Relaxed structures from a DFT study of an O vacancy in amorphous In-Ga-Zn oxide (In:Ga:Zn = 2:1:2)

They can include metastable forms and reference structures, such as a clean host or a free molecule. Learned potentials proposed many of the starting structures, and made any amorphous part.

A periodic cell (Ga14In28O90Zn28, charge +2), relaxed in r2SCAN:
160
Lattice="12.7405 0 0 0 12.7405 0 0 0 12.7405" pbc="T T T"
Ga 3.277 1.465 0.031
O 6.299 11.181 0.04
O 5.976 7.284 0.106
Ga 8.132 11.313 0.133
O 0.145 3.339 0.481
O 2.398 12.596 0.55
O 1.212 9.617 0.645
In 1.699 4.786 0.715
In 11.073 5.534 0.673
O 12.054 12.13 0.806
O 0.287 6.472 0.988
Zn 4.239 7.62 1.013
Ga 8.189 2.454 1.061
O 3.131 2.975 1.094
O 9.73 7.21 1.052
O 7.837 0.47 1.259
In 7.669 6.514 1.287
O 10.051 1.987 1.358
In 4.886 4.229 1.415
O 3.409 5.898 1.398
O 9.446 10.884 1.413
O 8.609 4.358 1.831
In 5.896 0.473 1.991
O 6.439 2.697 1.952
O 7.615 8.519 2.131
In 0.026 10.665 2.122
In 9.809 0.129 2.306
In 9.633 8.959 2.28
O 6.266 5.527 2.431
O 11.344 4.656 2.522
O 4.442 8.764 2.539
In 12.627 2.993 2.562
O 11.74 8.893 2.609
Zn 2.439 12.497 2.564
Zn 0.149 7.193 2.771
O 4.058 0.763 2.918
O 1.538 4.289 2.92
O 1.081 1.256 3.113
Ga 7.096 4.023 3.211
In 2.817 2.498 3.344
Ga 9.853 3.913 3.282
In 6.208 9.434 3.293
O 1.792 10.844 3.325
O 11.357 11.807 3.449
O 4.33 3.94 3.51
In 2.998 5.736 3.505
Zn 2.882 9.152 3.494
O 5.902 11.489 3.495
O 1.876 7.508 3.605
O 8.445 2.836 3.871
O 11.312 2.301 4.089
O 8.781 12.686 4.137
Zn 12.323 0.529 4.298
O 9.573 9.237 4.421
O 9.652 5.281 4.614
O 12.318 7.015 4.645
Zn 11.489 8.845 4.702
Zn 9.863 11.207 4.663
O 6.642 4.482 5.021
O 6.605 8.249 5.031
In 4.989 12.416 5.165
O 5.976 1.514 5.313
O 3.78 6.095 5.329
In 8.106 1.407 5.424
O 2.794 2.792 5.508
In 4.87 3.268 5.508
Ga 11.097 5.988 5.504
Zn 1.256 7.801 5.543
In 1.775 11.037 5.526
O 2.996 12.699 5.518
O 2.895 9.231 5.615
In 5.818 6.298 5.835
O 0.095 9.667 5.764
Zn 11.153 2.831 5.953
Zn 8.415 4.543 5.96
In 8.548 8.106 5.953
O 0.274 12.539 5.968
O 11.806 4.629 6.443
O 10.446 7.44 6.529
O 10.069 11.349 6.545
In 1.711 1.356 6.576
O 9.258 2.857 6.571
Zn 5.9 9.315 6.631
O 5.198 11.035 6.774
Zn 2.97 5.472 6.92
O 7.836 6.24 6.855
O 7.63 0.168 7.183
O 4.847 4.572 7.179
In 11.973 11.001 7.209
O 12.543 2.292 7.258
O 5.186 7.638 7.287
O 7.818 9.563 7.312
O 1.881 7.335 7.439
Ga 2.792 8.939 7.485
Ga 8.515 11.309 7.476
O 2.149 10.771 7.799
Ga 0.063 4.145 7.927
O 1.842 4.607 8.159
O 6.967 2.783 8.295
O 4.708 0.622 8.421
Ga 6.488 0.982 8.431
Zn 8.941 2.88 8.519
In 11.127 7.643 8.479
O 1.867 1.033 8.604
O 11.948 9.444 8.62
In 4.148 11.319 8.582
Ga 5.728 4.088 8.695
Zn 8.207 6.148 8.803
O 12.225 5.966 8.884
O 3.894 9.119 8.973
O 12.154 12.093 8.982
Ga 5.185 7.426 9.075
In 11.891 1.406 9.189
Zn 1.415 12.03 9.211
O 8.762 11.138 9.281
O 9.774 1.369 9.38
O 6.344 5.723 9.424
Zn 3.433 1.692 9.513
In 1.532 6.266 9.478
O 9.257 7.704 9.492
Zn 8.034 9.331 9.472
O 12.329 3.471 9.641
O 9.204 4.567 9.557
O 4.686 3.198 9.934
O 3.769 6.521 9.968
O 6.369 8.468 10.047
Ga 8.812 0.023 10.181
O 6.982 0.488 10.184
Zn 12.253 10.348 10.241
Zn 11.232 4.987 10.316
O 1.305 7.991 10.631
Zn 3.176 8.354 10.665
O 4.039 11.539 10.687
Zn 3.705 4.659 10.902
O 1.088 11.282 10.966
O 2.474 1.859 11.203
Zn 0.887 3.002 11.154
O 12.302 1.375 11.301
O 1.827 4.846 11.297
Ga 8.753 4.316 11.371
Zn 6.253 6.011 11.398
Zn 5.604 12.42 11.359
Zn 5.905 2.656 11.532
O 11.33 6.65 11.549
In 9.6 7.889 11.65
O 11.27 9.437 11.729
O 9.357 12.264 11.843
O 8.191 6.003 11.898
O 8.246 9.507 11.871
O 7.792 2.894 12.004
O 10.47 4.067 12.002
In 6.125 9.198 12.012
O 5.253 4.479 12.128
Zn 0.576 0.045 12.219
In 2.684 10.728 12.228
In 0.148 8.106 12.336
O 3.964 9.038 12.279
Zn 10.808 11.139 12.501
O 5.115 1.154 12.617
Zn 11.189 2.291 12.551

A periodic cell (Ga14In28O90Zn28, charge +2), relaxed in HSE06:
160
Lattice="12.7405 0 0 0 12.7405 0 0 0 12.7405" pbc="T T T"
Ga 3.287 1.473 0.047
Ga 8.184 11.075 0.021
O 5.969 7.312 0.085
O 0.171 3.336 0.487
O 2.419 12.59 0.541
O 1.213 9.608 0.635
In 1.703 4.797 0.719
In 11.061 5.541 0.692
O 12.119 12.097 0.776
O 0.283 6.475 0.992
Zn 4.239 7.64 1.025
Ga 8.199 2.482 1.09
O 3.137 3.001 1.084
O 9.716 7.215 1.063
O 7.807 0.582 1.349
In 7.649 6.587 1.272
O 10.074 1.954 1.371
In 4.885 4.263 1.43
O 3.404 5.914 1.415
O 9.438 10.853 1.39
O 8.631 4.304 1.861
O 6.4 2.76 1.972
In 5.898 0.565 2.064
O 7.622 8.56 2.149
In 0.027 10.66 2.113
In 9.708 0.111 2.299
In 9.644 8.954 2.301
O 6.301 5.556 2.407
O 11.34 4.644 2.507
O 4.449 8.804 2.537
In 12.636 3.011 2.559
O 11.742 8.904 2.618
Zn 2.431 12.512 2.557
Zn 0.157 7.207 2.773
O 4.03 0.807 2.875
O 1.539 4.302 2.918
O 1.071 1.288 3.111
Ga 7.125 4.054 3.2
In 2.812 2.519 3.335
Ga 9.89 3.838 3.308
In 6.205 9.47 3.295
O 1.774 10.858 3.316
O 11.317 11.835 3.403
O 4.308 3.969 3.513
In 2.987 5.742 3.514
Zn 2.884 9.163 3.499
O 5.87 11.512 3.538
O 1.883 7.514 3.608
O 8.423 2.839 3.915
O 11.3 2.364 4.092
O 8.761 12.682 4.165
Zn 12.298 0.541 4.256
O 9.582 9.239 4.427
O 9.688 5.234 4.618
O 12.324 7.013 4.652
Zn 11.492 8.833 4.72
Zn 9.875 11.221 4.669
O 6.627 4.506 5.001
O 6.611 8.263 5.02
In 4.999 12.4 5.237
O 5.955 1.512 5.321
O 3.787 6.096 5.324
In 8.082 1.403 5.436
O 2.802 2.767 5.491
In 4.865 3.276 5.487
Ga 11.109 5.974 5.503
Zn 1.262 7.808 5.54
In 1.76 11.051 5.513
O 3.003 12.683 5.515
O 2.873 9.253 5.614
In 5.822 6.306 5.814
O 0.081 9.7 5.769
Zn 8.409 4.53 5.931
In 8.548 8.102 5.941
O 0.272 12.559 5.935
Zn 11.142 2.844 5.98
O 11.818 4.635 6.465
O 10.442 7.431 6.513
In 1.714 1.349 6.56
O 9.242 2.844 6.586
Zn 5.915 9.302 6.643
O 10.068 11.361 6.552
O 7.842 6.24 6.835
O 5.202 11.017 6.815
Zn 2.991 5.501 6.94
O 7.613 0.159 7.186
O 4.847 4.551 7.169
In 11.965 11.026 7.207
O 12.542 2.289 7.271
O 5.199 7.618 7.274
O 7.84 9.557 7.296
O 1.875 7.353 7.435
Ga 2.767 8.964 7.48
Ga 8.514 11.311 7.478
O 2.162 10.787 7.802
Ga 0.075 4.132 7.933
O 1.836 4.635 8.163
O 6.954 2.769 8.31
In 11.131 7.645 8.448
O 4.718 0.593 8.455
Ga 6.489 0.97 8.453
Zn 8.926 2.862 8.535
O 1.898 1.046 8.575
O 11.917 9.454 8.597
In 4.155 11.302 8.612
Ga 5.718 4.077 8.691
Zn 8.206 6.123 8.789
O 12.213 5.982 8.9
O 3.883 9.106 8.953
O 12.168 12.113 8.961
Ga 5.172 7.402 9.054
In 11.877 1.412 9.2
Zn 1.412 12.057 9.19
O 8.732 11.128 9.279
O 9.772 1.35 9.394
O 6.336 5.712 9.419
Zn 8.048 9.292 9.435
Zn 3.441 1.695 9.52
In 1.511 6.264 9.483
O 9.278 7.676 9.478
O 12.335 3.472 9.642
O 9.195 4.552 9.577
O 4.686 3.206 9.945
O 3.756 6.518 9.948
O 6.351 8.467 10
Ga 8.808 0.005 10.19
O 6.994 0.482 10.193
Zn 12.307 10.298 10.229
Zn 11.229 4.979 10.32
O 1.279 7.984 10.625
Zn 3.152 8.347 10.635
O 4.084 11.488 10.709
Zn 3.704 4.667 10.901
O 1.115 11.276 10.94
O 2.473 1.838 11.216
Zn 0.894 3.001 11.169
O 12.3 1.377 11.298
O 1.829 4.855 11.31
Ga 8.761 4.317 11.393
Zn 6.261 6.002 11.401
Zn 5.627 12.422 11.395
Zn 5.903 2.676 11.57
O 11.338 6.634 11.578
In 9.63 7.849 11.63
O 11.285 9.425 11.723
O 8.235 9.391 11.821
O 9.337 12.192 11.84
O 8.193 6.004 11.913
In 6.056 9.188 11.93
O 7.79 2.915 12.032
O 10.475 4.077 12.021
O 5.241 4.498 12.142
Zn 0.611 0.054 12.191
In 2.681 10.728 12.229
In 0.154 8.099 12.345
O 3.926 9.024 12.26
Zn 10.85 11.149 12.498
O 5.118 1.16 12.629
Zn 11.204 2.297 12.573
O 6.361 11.115 12.718

A periodic cell (Ga14In28O90Zn28, charge +2), relaxed in r2SCAN:
160
Lattice="12.7405 0 0 0 12.7405 0 0 0 12.7405" pbc="T T T"
Ga 3.311 1.429 0.057
O 6.052 7.209 0.07
Ga 8.106 11.567 0.262
O 2.409 12.575 0.554
O 12.696 3.475 0.732
In 1.689 4.683 0.719
In 11.09 5.349 0.732
O 1.413 9.518 0.814
O 12.008 12.054 0.765
Zn 4.305 7.546 0.876
O 0.311 6.39 1.042
Ga 8.269 2.557 1.066
O 3.146 2.959 1.11
O 9.777 7.174 1.08
O 7.848 0.438 1.294
O 10.059 1.951 1.308
In 7.738 6.44 1.274
In 4.908 4.212 1.366
O 3.438 5.847 1.357
O 9.434 10.889 1.413
O 8.87 4.468 1.532
O 6.511 2.674 1.881
In 5.899 0.487 1.977
O 7.572 8.46 2.132
In 12.71 10.662 2.133
In 9.914 0.158 2.338
In 9.592 8.947 2.262
O 6.357 5.415 2.436
O 4.357 8.639 2.45
O 11.72 8.87 2.586
Zn 2.546 9.183 2.619
Zn 2.42 12.526 2.599
In 12.594 3.079 2.799
O 11.324 4.779 2.796
Zn 0.05 7.102 2.806
O 4.075 0.76 2.881
O 1.645 4.295 2.998
O 1.139 1.303 3.135
Ga 9.615 4.291 3.25
In 6.091 9.337 3.264
O 1.751 10.866 3.307
In 2.885 2.509 3.388
Ga 6.692 3.85 3.419
In 3 5.889 3.436
O 5.889 11.417 3.441
O 4.599 3.761 3.537
O 1.828 7.6 3.494
O 11.378 11.773 3.462
O 8.378 3.017 3.805
O 11.351 2.075 4.136
O 8.823 12.718 4.133
Zn 12.442 0.442 4.321
O 9.582 9.24 4.403
O 9.481 5.557 4.652
O 12.346 7.026 4.689
Zn 11.504 8.869 4.692
Zn 9.885 11.216 4.696
O 6.555 8.191 5.033
In 5.033 12.364 5.121
O 6.016 1.491 5.228
O 6.583 4.427 5.21
O 3.77 5.968 5.282
In 8.141 1.44 5.385
O 3.038 12.693 5.432
Ga 11.091 6.003 5.495
Zn 1.314 7.911 5.475
O 2.794 2.779 5.572
In 1.924 10.936 5.576
In 4.849 3.166 5.685
O 2.964 9.121 5.694
O 0.147 9.646 5.739
Zn 11.14 2.75 5.909
In 5.768 6.28 5.866
In 8.565 8.045 5.882
Zn 8.394 4.589 6.013
O 0.368 12.469 5.969
O 11.755 4.579 6.372
O 9.244 2.886 6.519
O 10.448 7.43 6.543
In 1.736 1.264 6.627
Zn 6.021 9.336 6.628
O 10.175 11.328 6.566
O 5.194 10.996 6.736
Zn 2.876 5.288 6.848
O 7.762 6.278 6.897
O 7.672 0.135 7.134
O 12.508 2.236 7.225
O 7.891 9.538 7.244
In 12.112 10.99 7.243
O 4.783 4.578 7.254
O 5.069 7.658 7.315
O 1.989 7.116 7.405
Ga 3.244 8.459 7.354
Ga 8.588 11.277 7.447
O 2.084 11.058 7.796
Ga 0.023 4.089 7.867
O 6.95 2.743 8.183
O 1.804 4.473 8.175
O 4.707 0.593 8.32
Ga 6.496 0.925 8.367
Zn 8.93 2.849 8.476
In 11.179 7.64 8.456
In 4.053 11.269 8.503
O 12.034 9.418 8.634
O 1.809 1.177 8.695
Ga 5.761 4.055 8.697
O 12.248 5.934 8.845
Zn 8.268 6.151 8.812
O 3.827 9.13 8.967
Ga 5.26 7.334 9.132
O 12.147 12.074 9.053
In 11.873 1.378 9.186
O 8.765 11.136 9.257
Zn 1.416 12.117 9.293
O 9.762 1.358 9.364
O 6.38 5.698 9.409
In 1.562 6.211 9.437
Zn 3.512 1.626 9.499
O 9.198 4.523 9.498
O 9.341 7.662 9.489
O 12.306 3.434 9.588
Zn 8.162 9.319 9.595
O 4.757 3.146 9.935
O 3.799 6.479 9.976
O 6.403 8.471 9.986
O 6.974 0.5 10.146
Ga 8.804 0.009 10.161
Zn 11.305 4.975 10.324
Zn 12.344 10.271 10.272
Zn 3.181 8.342 10.632
O 4.013 11.59 10.629
O 1.335 7.89 10.69
Zn 1.024 2.937 10.876
Zn 3.725 4.586 10.89
O 1.123 11.242 11.028
O 2.611 1.885 11.205
O 12.446 1.421 11.319
Ga 8.814 4.256 11.321
O 1.84 4.757 11.294
Zn 5.61 12.378 11.301
Zn 6.332 5.915 11.393
Zn 5.958 2.58 11.517
O 11.406 6.544 11.614
In 9.692 7.768 11.668
O 8.364 9.371 11.745
O 8.253 5.948 11.842
O 11.388 9.359 11.786
O 9.357 12.254 11.82
O 10.528 3.99 11.912
O 7.828 2.862 11.986
In 6.272 9.136 11.995
O 5.284 4.426 12.1
O 4.059 9.028 12.214
In 2.779 10.729 12.207
Zn 0.573 0.001 12.252
In 0.212 8.009 12.415
Zn 10.725 11.028 12.473
O 5.145 1.097 12.623
Zn 11.288 2.278 12.574
O 6.358 11.137 12.685

A periodic cell (Ga14In28O90Zn28, charge +2), relaxed in HSE06:
160
Lattice="12.7405 0 0 0 12.7405 0 0 0 12.7405" pbc="T T T"
Ga 3.317 1.427 0.058
O 6.052 7.222 0.067
Ga 8.085 11.455 0.234
O 2.416 12.566 0.533
In 1.691 4.688 0.725
In 11.093 5.372 0.741
O 12.034 12.014 0.73
O 12.706 3.476 0.76
O 1.402 9.513 0.801
Zn 4.307 7.553 0.88
O 0.317 6.401 1.044
Ga 8.292 2.664 1.058
O 3.151 2.969 1.098
O 9.762 7.187 1.087
O 7.808 0.277 1.308
O 9.997 1.91 1.293
In 7.729 6.463 1.279
In 4.9 4.21 1.375
O 3.438 5.847 1.379
O 9.437 10.824 1.394
O 8.887 4.493 1.557
O 6.563 2.652 1.868
In 5.905 0.489 1.975
In 12.69 10.667 2.129
O 7.572 8.431 2.201
In 9.792 0.12 2.314
In 9.585 8.93 2.294
O 6.368 5.388 2.404
O 4.348 8.645 2.454
O 11.711 8.884 2.603
Zn 2.532 9.195 2.607
Zn 2.415 12.531 2.581
O 4.074 0.767 2.813
In 12.627 3.115 2.822
O 11.333 4.792 2.781
Zn 0.038 7.126 2.81
O 1.677 4.3 3.003
O 1.151 1.325 3.123
Ga 9.641 4.295 3.271
In 6.074 9.329 3.282
O 1.724 10.877 3.288
In 2.905 2.499 3.377
Ga 6.698 3.842 3.411
In 2.973 5.924 3.434
O 11.335 11.814 3.415
O 4.652 3.691 3.518
O 1.813 7.617 3.502
O 5.864 11.39 3.485
O 8.383 3.043 3.832
O 11.387 2.145 4.155
O 8.808 12.736 4.158
Zn 12.417 0.467 4.28
O 9.584 9.246 4.423
O 9.516 5.545 4.672
O 12.338 7.037 4.706
Zn 11.503 8.876 4.702
Zn 9.893 11.24 4.699
O 6.555 8.19 5.048
O 6.577 4.442 5.199
O 3.799 5.917 5.248
In 5.054 12.343 5.164
O 6.012 1.48 5.266
In 8.129 1.45 5.403
O 3.06 12.675 5.411
Ga 11.103 6.011 5.534
Zn 1.298 7.937 5.487
O 2.813 2.748 5.55
In 1.92 10.949 5.561
In 4.852 3.169 5.667
O 2.949 9.138 5.696
O 0.142 9.678 5.736
Zn 11.143 2.766 5.939
In 5.776 6.284 5.854
In 8.567 8.054 5.893
O 0.372 12.49 5.93
Zn 8.388 4.588 5.994
O 11.773 4.592 6.404
O 9.236 2.883 6.529
In 1.749 1.247 6.609
O 10.435 7.424 6.571
O 10.187 11.334 6.567
Zn 6.035 9.328 6.655
O 5.198 10.983 6.764
Zn 2.898 5.301 6.854
O 7.761 6.286 6.892
O 7.68 0.132 7.143
O 4.79 4.558 7.247
O 7.907 9.545 7.238
In 12.123 11.023 7.234
O 12.507 2.233 7.251
O 5.06 7.64 7.309
Ga 3.25 8.461 7.341
O 2.002 7.115 7.388
Ga 8.604 11.281 7.451
O 2.082 11.102 7.773
Ga 0.039 4.072 7.88
O 6.95 2.733 8.203
O 1.803 4.498 8.181
O 4.723 0.577 8.336
Ga 6.504 0.914 8.377
Zn 8.924 2.841 8.49
In 11.179 7.661 8.468
In 4.037 11.274 8.501
O 12.026 9.438 8.608
O 1.845 1.195 8.661
Ga 5.76 4.043 8.694
Zn 8.275 6.152 8.808
O 12.247 5.968 8.868
O 3.806 9.145 8.942
O 12.157 12.106 9.03
Ga 5.265 7.294 9.115
In 11.854 1.393 9.204
O 8.765 11.132 9.255
Zn 1.413 12.153 9.278
O 9.758 1.352 9.386
O 6.382 5.683 9.412
In 1.556 6.22 9.424
Zn 3.526 1.634 9.495
O 9.207 4.527 9.501
O 9.351 7.662 9.503
O 12.312 3.444 9.598
Zn 8.168 9.315 9.6
O 4.762 3.156 9.942
O 6.389 8.462 9.948
O 3.795 6.475 9.958
O 6.979 0.487 10.148
Ga 8.801 12.736 10.173
Zn 11.322 4.988 10.338
Zn 12.371 10.254 10.255
Zn 3.174 8.341 10.598
O 4.006 11.573 10.619
O 1.329 7.876 10.685
Zn 1.03 2.935 10.892
Zn 3.72 4.586 10.893
O 1.133 11.242 11.002
O 2.613 1.873 11.206
O 12.437 1.431 11.327
Ga 8.832 4.28 11.316
O 1.842 4.756 11.316
Zn 5.602 12.37 11.297
Zn 6.336 5.897 11.41
Zn 5.959 2.587 11.535
O 11.393 6.551 11.642
In 9.692 7.777 11.68
O 8.335 9.347 11.748
O 11.398 9.345 11.762
O 9.332 12.199 11.82
O 10.532 4.006 11.938
O 8.253 5.956 11.855
In 6.228 9.114 11.935
O 7.831 2.906 11.986
O 5.272 4.428 12.117
O 4.027 9.017 12.194
In 2.77 10.729 12.19
Zn 0.579 12.736 12.232
In 0.217 8.008 12.408
Zn 10.727 11.009 12.474
O 5.147 1.096 12.614
Zn 11.29 2.29 12.606
O 6.333 11.076 12.627

A periodic cell (Ga14In28O90Zn28, charge +2), relaxed in r2SCAN:
160
Lattice="12.7405 0 0 0 12.7405 0 0 0 12.7405" pbc="T T T"
Ga 3.285 1.45 0.05
O 6.029 7.225 0.081
Ga 8.108 11.567 0.246
O 2.377 12.598 0.54
O 12.661 3.486 0.738
In 1.669 4.678 0.734
In 11.055 5.325 0.746
O 11.989 12.036 0.728
O 1.408 9.524 0.832
Zn 4.288 7.559 0.897
Ga 8.249 2.564 1.065
O 3.122 2.975 1.113
O 0.294 6.367 1.09
O 9.758 7.18 1.09
O 7.83 0.445 1.276
O 10.041 1.957 1.307
In 7.721 6.455 1.276
In 4.888 4.229 1.368
O 3.413 5.861 1.368
O 9.431 10.897 1.397
O 8.865 4.478 1.533
O 6.492 2.685 1.887
In 5.883 0.5 1.978
O 7.549 8.482 2.127
In 12.684 10.673 2.125
In 9.889 0.154 2.317
In 9.574 8.963 2.253
O 6.344 5.425 2.433
O 4.335 8.667 2.458
O 11.706 8.872 2.584
Zn 2.522 9.198 2.644
Zn 2.39 12.541 2.591
In 12.568 3.084 2.808
O 11.302 4.788 2.822
Zn 0.022 7.096 2.842
O 4.048 0.77 2.87
O 1.62 4.299 3.006
O 1.114 1.314 3.137
Ga 9.588 4.306 3.261
In 6.073 9.362 3.264
O 1.72 10.887 3.31
In 2.867 2.517 3.391
Ga 6.663 3.864 3.426
In 2.971 5.895 3.446
O 4.573 3.783 3.536
O 1.803 7.61 3.51
O 5.871 11.441 3.451
O 11.357 11.788 3.452
O 8.35 3.036 3.812
O 8.8 12.738 4.12
O 11.33 2.091 4.153
Zn 12.414 0.453 4.326
O 9.554 9.258 4.391
O 9.442 5.581 4.653
O 12.321 7.046 4.715
Zn 11.475 8.893 4.696
Zn 9.855 11.235 4.686
O 6.518 8.211 5.032
In 5.01 12.386 5.133
O 5.991 1.517 5.224
O 6.551 4.454 5.214
O 3.737 5.993 5.291
In 8.12 1.458 5.379
O 3.016 12.71 5.446
Ga 11.048 6.027 5.497
Zn 1.287 7.94 5.489
O 2.774 2.797 5.566
In 1.887 10.961 5.582
In 4.822 3.191 5.692
O 2.934 9.149 5.69
O 0.108 9.672 5.751
Zn 11.119 2.783 5.918
In 5.732 6.306 5.885
In 8.523 8.07 5.869
Zn 8.359 4.611 6.02
O 0.346 12.488 5.975
O 11.698 4.618 6.404
O 9.218 2.908 6.518
O 10.403 7.462 6.529
In 1.709 1.294 6.621
Zn 5.981 9.354 6.63
O 10.129 11.327 6.559
O 5.17 11.021 6.753
Zn 2.855 5.35 6.871
O 7.728 6.302 6.903
O 7.646 0.163 7.13
O 12.513 2.287 7.214
O 7.852 9.553 7.238
O 4.752 4.608 7.259
O 5.02 7.692 7.321
In 12.057 11.012 7.259
O 1.956 7.18 7.436
Ga 3.193 8.544 7.376
Ga 8.541 11.291 7.441
O 2.086 10.997 7.811
Ga 0.007 4.129 7.87
O 6.922 2.781 8.183
O 1.779 4.531 8.188
O 4.696 0.623 8.329
Ga 6.483 0.959 8.372
In 11.123 7.654 8.438
Zn 8.902 2.882 8.475
In 4.039 11.31 8.527
O 12.013 9.417 8.631
O 1.817 1.165 8.682
Ga 5.732 4.091 8.701
Zn 8.215 6.183 8.823
O 12.22 5.975 8.868
O 3.824 9.147 9.004
O 12.139 12.148 8.992
Ga 5.199 7.399 9.146
In 11.85 1.413 9.169
O 8.711 11.16 9.251
Zn 1.355 12.11 9.257
O 9.738 1.395 9.364
O 6.323 5.742 9.415
In 1.521 6.276 9.449
Zn 3.49 1.659 9.496
O 9.159 4.554 9.498
O 9.312 7.678 9.505
O 12.287 3.463 9.585
Zn 8.146 9.343 9.62
O 4.727 3.182 9.935
O 3.732 6.529 10.004
O 6.387 8.489 10.006
O 6.966 0.54 10.15
Ga 8.794 0.033 10.152
Zn 11.283 4.989 10.338
Zn 12.672 9.887 10.304
O 4.019 11.616 10.647
O 1.232 8.04 10.684
Zn 3.134 8.379 10.664
Zn 0.993 2.971 10.883
Zn 3.682 4.61 10.895
O 1.142 11.213 11.007
O 2.598 1.954 11.205
O 12.436 1.437 11.309
Ga 8.784 4.269 11.319
O 1.796 4.816 11.303
Zn 5.617 12.408 11.306
Zn 6.305 5.94 11.395
Zn 5.924 2.609 11.517
O 11.4 6.523 11.653
In 9.694 7.771 11.679
O 8.229 5.963 11.847
O 11.406 9.313 11.805
O 8.363 9.382 11.758
O 9.357 12.259 11.803
O 10.496 3.98 11.905
O 7.792 2.885 11.993
In 6.263 9.149 12.012
O 5.247 4.454 12.101
O 4.039 9.043 12.231
In 2.791 10.76 12.228
Zn 0.535 12.718 12.203
Zn 10.734 11.012 12.388
In 0.194 7.985 12.515
O 5.12 1.12 12.624
Zn 11.267 2.271 12.568
O 6.352 11.151 12.683

A periodic cell (Ga14In28O90Zn28, charge +2), relaxed in HSE06:
160
Lattice="12.7405 0 0 0 12.7405 0 0 0 12.7405" pbc="T T T"
Ga 3.306 1.468 0.069
O 5.996 7.212 0.056
Ga 8.076 11.369 0.187
O 2.358 12.63 0.474
O 11.984 11.998 0.707
O 12.667 3.503 0.775
In 1.667 4.704 0.758
In 11.059 5.356 0.762
O 1.387 9.537 0.819
Zn 4.265 7.577 0.88
Ga 8.296 2.721 1.069
O 3.113 2.998 1.123
O 0.303 6.393 1.098
O 9.731 7.192 1.091
O 7.772 0.173 1.289
O 9.962 1.897 1.286
In 7.698 6.48 1.266
In 4.878 4.216 1.394
O 3.417 5.864 1.396
O 9.445 10.786 1.355
O 8.907 4.518 1.571
O 6.579 2.636 1.88
In 5.896 0.48 1.975
In 12.643 10.675 2.129
O 7.533 8.442 2.196
In 9.732 0.078 2.263
In 9.557 8.928 2.3
O 6.365 5.377 2.392
O 4.312 8.656 2.462
Zn 2.367 12.563 2.549
O 11.689 8.881 2.613
Zn 2.499 9.223 2.621
O 4.033 0.786 2.747
In 12.612 3.143 2.842
O 11.324 4.831 2.817
Zn 12.737 7.119 2.86
O 1.661 4.32 3.031
O 1.123 1.351 3.117
Ga 9.632 4.323 3.304
In 6.04 9.343 3.288
O 1.687 10.915 3.276
In 2.888 2.506 3.401
Ga 6.679 3.839 3.423
In 2.942 5.964 3.446
O 11.3 11.835 3.401
O 4.649 3.683 3.523
O 1.776 7.647 3.522
O 5.825 11.403 3.491
O 8.373 3.073 3.847
O 8.781 0.012 4.141
O 11.368 2.192 4.174
Zn 12.373 0.497 4.27
O 9.551 9.262 4.422
O 9.485 5.58 4.692
O 12.312 7.066 4.749
Zn 11.47 8.906 4.716
Zn 9.868 11.267 4.698
O 6.521 8.209 5.057
O 5.999 1.502 5.248
O 6.553 4.466 5.204
In 5.038 12.363 5.178
O 3.777 5.937 5.252
In 8.123 1.469 5.396
O 3.043 12.709 5.408
Zn 1.265 7.978 5.513
In 1.879 10.993 5.546
O 2.803 2.763 5.566
Ga 11.067 6.044 5.559
In 4.839 3.186 5.684
O 2.914 9.181 5.697
O 0.104 9.72 5.741
In 5.748 6.306 5.869
In 8.53 8.076 5.894
O 0.343 12.535 5.914
Zn 11.144 2.809 5.958
Zn 8.357 4.606 6.01
O 9.231 2.905 6.527
O 11.731 4.641 6.454
In 1.726 1.265 6.633
O 10.393 7.459 6.585
O 10.152 11.332 6.567
Zn 6.006 9.347 6.677
O 5.175 11.004 6.766
Zn 2.88 5.346 6.872
O 7.728 6.309 6.909
O 7.665 0.163 7.136
O 7.879 9.56 7.248
O 12.529 2.294 7.251
O 4.769 4.593 7.252
O 5.022 7.671 7.324
Ga 3.224 8.506 7.343
In 12.092 11.062 7.252
O 1.979 7.157 7.4
Ga 8.569 11.302 7.449
O 2.027 11.16 7.755
Ga 0.042 4.126 7.897
O 6.94 2.774 8.151
O 1.803 4.536 8.209
O 4.718 0.608 8.289
Ga 6.495 0.958 8.366
Zn 8.904 2.882 8.482
In 11.155 7.677 8.467
In 3.984 11.333 8.479
O 12.016 9.453 8.607
O 1.845 1.215 8.699
Ga 5.75 4.073 8.688
Zn 8.239 6.189 8.827
O 12.266 6.02 8.911
O 3.746 9.239 8.932
O 12.123 12.211 8.963
Ga 5.229 7.3 9.126
In 11.813 1.449 9.187
O 8.68 11.173 9.256
Zn 1.322 12.17 9.273
O 9.719 1.404 9.409
O 6.343 5.705 9.429
Zn 3.532 1.622 9.488
O 9.181 4.564 9.497
In 1.581 6.26 9.469
O 9.336 7.686 9.524
O 12.279 3.481 9.601
Zn 8.146 9.337 9.595
O 4.822 3.109 9.916
O 6.357 8.493 9.922
O 3.734 6.575 9.968
Ga 8.774 0.032 10.179
O 6.952 0.565 10.157
Zn 12.709 9.834 10.29
Zn 11.318 5.023 10.361
Zn 3.145 8.406 10.581
O 3.949 11.687 10.603
O 1.232 8.041 10.68
Zn 0.964 2.977 10.913
Zn 3.591 4.226 11.007
O 1.119 11.216 10.987
O 2.716 2.166 11.226
O 12.447 1.459 11.331
Ga 8.813 4.306 11.308
O 1.781 4.832 11.334
Zn 5.59 12.38 11.287
Zn 6.246 5.847 11.428
Zn 5.997 2.533 11.515
O 11.385 6.535 11.688
In 9.69 7.787 11.694
O 11.41 9.286 11.783
O 8.315 9.358 11.763
O 9.319 12.185 11.802
O 10.506 4.004 11.937
O 8.195 5.965 11.857
In 6.197 9.093 11.914
O 7.83 2.932 12
O 5.216 4.361 12.127
O 3.992 9.055 12.192
In 2.77 10.778 12.187
Zn 0.506 12.701 12.204
Zn 10.734 10.984 12.377
In 0.208 7.991 12.508
O 5.123 1.096 12.62
Zn 11.264 2.29 12.614
O 6.305 11.055 12.566
